Relaxed structures: Ti3VAl2N2

The Ti and V atoms of Ti3VAl2N2 were arranged in different patterns on the sites that they share. All patterns used one cell of 16 atoms with 8 of these sites, and the atoms and the lattice relaxed.

Ti3VAl2N2 (P3m1), relaxed in PBEsol (GPAW):
{"group": "P3m1", "cell": {"a": 2.939, "c": 13.423}, "sites": [["Al", "1a", 0, 0, 0.676], ["Al", "1b", "1/3", "2/3", 0.1676], ["N", "1c", "2/3", "1/3", 0.4212], ["N", "1c", "2/3", "1/3", 0.9154], ["Ti", "1a", 0, 0, 0.0004], ["Ti", "1a", 0, 0, 0.3345], ["Ti", "1b", "1/3", "2/3", 0.5085], ["V", "1b", "1/3", "2/3", 0.8343]]}

Ti3VAl2N2 (P-3m1), P-3m1 order with 17% unlike pairs, relaxed in PBEsol (GPAW):
{"group": "P-3m1", "cell": {"a": 2.939, "c": 26.836}, "sites": [["Al", "2d", "1/3", "2/3", 0.373], ["Al", "2d", "1/3", "2/3", 0.8728], ["N", "1a", 0, 0, 0], ["N", "1b", 0, 0, 0.5], ["N", "2c", 0, 0, 0.247], ["Ti", "2d", "1/3", "2/3", 0.0435], ["Ti", "2d", "1/3", "2/3", 0.5435], ["Ti", "2d", "1/3", "2/3", 0.7106], ["V", "2d", "1/3", "2/3", 0.2064]]}

Ti3VAl2N2 (P-6m2), relaxed in PBEsol (GPAW):
{"group": "P-6m2", "cell": {"a": 2.939, "c": 26.838}, "sites": [["Al", "1a", 0, 0, 0], ["Al", "1b", 0, 0, 0.5], ["Al", "2i", "2/3", "1/3", 0.2542], ["N", "2h", "1/3", "2/3", 0.1268], ["N", "2h", "1/3", "2/3", 0.3739], ["Ti", "2g", 0, 0, 0.1705], ["Ti", "2i", "2/3", "1/3", 0.0835], ["Ti", "2i", "2/3", "1/3", 0.4165], ["V", "2g", 0, 0, 0.3333]]}

Ti3VAl2N2 (P-3m1), P-3m1 order with 0% unlike pairs, relaxed in r2SCAN (VASP):
{"group": "P-3m1", "cell": {"a": 2.953, "c": 26.923}, "sites": [["Al", "2d", "1/3", "2/3", 0.1272], ["Al", "2d", "1/3", "2/3", 0.6184], ["N", "1a", 0, 0, 0], ["N", "1b", 0, 0, 0.5], ["N", "2c", 0, 0, 0.2541], ["Ti", "2d", "1/3", "2/3", 0.2982], ["Ti", "2d", "1/3", "2/3", 0.7895], ["Ti", "2d", "1/3", "2/3", 0.9562], ["V", "2d", "1/3", "2/3", 0.4603]]}

Ti3VAl2N2 (P-3m1), P-3m1 order with 0% unlike pairs, relaxed in PBEsol (GPAW):
{"group": "P-3m1", "cell": {"a": 2.943, "c": 26.783}, "sites": [["Al", "2d", "1/3", "2/3", 0.1272], ["Al", "2d", "1/3", "2/3", 0.6186], ["N", "1a", 0, 0, 0], ["N", "1b", 0, 0, 0.5], ["N", "2c", 0, 0, 0.2541], ["Ti", "2d", "1/3", "2/3", 0.2978], ["Ti", "2d", "1/3", "2/3", 0.7892], ["Ti", "2d", "1/3", "2/3", 0.9566], ["V", "2d", "1/3", "2/3", 0.4605]]}
